Relaxed structures from a DFT study of gaseous RhF(OH); name: fluoro(hydroxo)rhodium

They can include metastable forms and fragments. An ion may have rearranged or come apart. Learned potentials proposed many of the starting structures.

The neutral form of RhF(OH) (1 F, 1 H, 1 O and 1 Rh atoms, quartet), relaxed in ωB97X-D3(BJ):
4
pbc="F F F"
Rh 0.468 -0.323 -0.31
F 2.099 -0.634 -1.154
O -1.136 0.059 0.551
H -1.431 0.898 0.913

The cation of RhF(OH) (1 F, 1 H, 1 O and 1 Rh atoms, charge +1, triplet), relaxed in ωB97X-D3(BJ):
4
pbc="F F F"
Rh 0.571 -0.206 -0.219
F 1.951 -0.723 -1.208
O -0.803 0.309 0.776
H -1.718 0.619 0.651

The anion of RhF(OH) (1 F, 1 H, 1 O and 1 Rh atoms, charge -1, triplet), relaxed in ωB97X-D3(BJ):
4
pbc="F F F"
Rh 0.427 -0.275 -0.353
F 2.056 -0.558 -1.409
O -1.212 -0.025 0.694
H -1.27 0.858 1.067
